Relaxed surfaces of NaGdCoWO6 (P21)

Miller indices refer to the conventional cell with roughly a = 5.4 Å, b = 5.5 Å, c = 7.8 Å, beta = 90.2°. A slab's termination, or an adsorbate's site, needn't be the most stable one. Unless it was free, the lattice is the bulk crystal's, which may come from another functional.

A (001) slab with OH added as an adsorbate (4 Co, 4 Gd, 1 H, 4 Na, 25 O and 4 W atoms, net moment 0.8 μB), relaxed in r2SCAN with the first 24 atoms held:
42
Lattice="5.5277 0 0 0 10.7461 0 0 0 23.1757" pbc="T T F"
O 3.149 3.565 6.498
O 3.149 8.937 6.498
Na 2.673 1.405 6.65
Na 2.673 6.776 6.65
O 1.462 5.171 8.006
O 1.463 10.545 8.005
O 4.103 0.305 8.081
O 4.103 5.679 8.083
W 3.036 4.153 8.153
W 3.036 9.526 8.152
Co 0.279 1.314 8.529
Co 0.278 6.687 8.529
O 1.835 2.585 8.775
O 1.834 7.958 8.775
O 4.465 3.014 8.909
O 4.465 8.387 8.909
O 2.774 4.659 10.24
O 2.774 10.033 10.239
Gd 0.533 3.977 10.323
Gd 0.533 9.351 10.323
O 0.01 0.829 10.435
Gd 3.297 1.511 10.353
O 0.01 6.202 10.436
Gd 3.297 6.884 10.352
O 1.664 2.489 11.779
O 1.709 7.855 11.758
O 4.604 8.267 11.805
O 4.586 2.969 11.892
Co 3.029 4.203 12.143
Co 3.072 9.524 12.277
O 4.096 0.448 12.481
W 0.225 1.335 12.497
W 0.254 6.747 12.513
O 1.257 10.56 12.524
O 1.332 5.216 12.598
O 4.204 5.726 12.672
Na 5.446 4.058 13.987
H 3.299 8.102 14.149
O 3.053 9.032 14.072
O 0.31 1.854 14.179
O 0.339 7.326 14.166
Na 0.804 9.489 14.492

A (001) slab (4 Co, 4 Gd, 4 Na, 24 O and 4 W atoms), relaxed in r2SCAN with the first 24 atoms held:
40
Lattice="5.5277 0 0 0 10.7461 0 0 0 23.1757" pbc="T T F"
O 3.149 3.565 6.498
O 3.149 8.937 6.498
Na 2.673 1.405 6.65
Na 2.673 6.776 6.65
O 1.462 5.171 8.006
O 1.463 10.545 8.005
O 4.103 0.305 8.081
O 4.103 5.679 8.083
W 3.036 4.153 8.153
W 3.036 9.526 8.152
Co 0.279 1.314 8.529
Co 0.278 6.687 8.529
O 1.835 2.585 8.775
O 1.834 7.958 8.775
O 4.465 3.014 8.909
O 4.465 8.387 8.909
O 2.774 4.659 10.24
O 2.774 10.033 10.239
Gd 0.533 3.977 10.323
Gd 0.533 9.351 10.323
O 0.01 0.829 10.435
Gd 3.297 1.511 10.353
O 0.01 6.202 10.436
Gd 3.297 6.884 10.352
O 1.702 2.475 11.767
O 1.702 7.848 11.767
O 4.599 2.904 11.902
O 4.599 8.277 11.901
Co 3.042 4.176 12.148
Co 3.042 9.548 12.147
W 0.273 1.337 12.523
W 0.273 6.71 12.524
O 1.341 5.185 12.596
O 1.34 10.558 12.595
O 4.227 0.318 12.671
O 4.228 5.691 12.672
Na 5.438 4.084 14.025
Na 5.436 9.459 14.025
O 0.387 1.924 14.178
O 0.387 7.299 14.178

A (001) slab (4 Co, 4 Gd, 4 Na, 24 O and 4 W atoms), relaxed in HSE06+D4 with the first 24 atoms held:
40
Lattice="5.5277 0 0 0 10.7461 0 0 0 23.1757" pbc="T T F"
O 3.149 3.565 6.498
O 3.149 8.937 6.498
Na 2.673 1.405 6.65
Na 2.673 6.776 6.65
O 1.462 5.171 8.006
O 1.463 10.545 8.005
O 4.103 0.305 8.081
O 4.103 5.679 8.083
W 3.036 4.153 8.153
W 3.036 9.526 8.152
Co 0.279 1.314 8.529
Co 0.278 6.687 8.529
O 1.835 2.585 8.775
O 1.834 7.958 8.775
O 4.465 3.014 8.909
O 4.465 8.387 8.909
O 2.774 4.659 10.24
O 2.774 10.033 10.239
Gd 0.533 3.977 10.323
Gd 0.533 9.351 10.323
O 0.01 0.829 10.435
Gd 3.297 1.511 10.353
O 0.01 6.202 10.436
Gd 3.297 6.884 10.352
O 1.699 2.475 11.752
O 1.699 7.848 11.751
O 4.607 2.89 11.88
O 4.607 8.264 11.88
Co 3.04 4.16 12.146
Co 3.04 9.533 12.145
W 0.269 1.336 12.503
W 0.269 6.709 12.503
O 1.337 5.199 12.583
O 1.336 10.572 12.581
O 4.239 0.321 12.667
O 4.24 5.694 12.669
Na 5.465 4.092 14.02
Na 5.466 9.467 14.02
O 0.392 1.934 14.144
O 0.393 7.309 14.144

A (001) slab with OH added as an adsorbate (4 Co, 4 Gd, 1 H, 4 Na, 25 O and 4 W atoms, net moment 1 μB), relaxed in HSE06+D4 with the first 24 atoms held:
42
Lattice="5.5277 0 0 0 10.7461 0 0 0 23.1757" pbc="T T F"
O 3.149 3.565 6.498
O 3.149 8.937 6.498
Na 2.673 1.405 6.65
Na 2.673 6.776 6.65
O 1.462 5.171 8.006
O 1.463 10.545 8.005
O 4.103 0.305 8.081
O 4.103 5.679 8.083
W 3.036 4.153 8.153
W 3.036 9.526 8.152
Co 0.279 1.314 8.529
Co 0.278 6.687 8.529
O 1.835 2.585 8.775
O 1.834 7.958 8.775
O 4.465 3.014 8.909
O 4.465 8.387 8.909
O 2.774 4.659 10.24
O 2.774 10.033 10.239
Gd 0.533 3.977 10.323
Gd 0.533 9.351 10.323
O 0.01 0.829 10.435
Gd 3.297 1.511 10.353
O 0.01 6.202 10.436
Gd 3.297 6.884 10.352
O 1.7 7.863 11.739
O 1.661 2.476 11.769
O 4.592 8.275 11.782
O 4.602 2.941 11.877
Co 3.029 4.192 12.146
Co 3.075 9.522 12.255
O 4.107 0.424 12.455
W 0.227 1.325 12.462
W 0.248 6.741 12.488
O 1.268 10.559 12.499
O 1.317 5.229 12.591
O 4.203 5.744 12.654
Na 5.467 4.038 13.96
O 3.046 9.032 14.032
O 0.308 1.833 14.139
O 0.324 7.346 14.121
H 3.353 8.125 14.127
Na 0.819 9.491 14.474
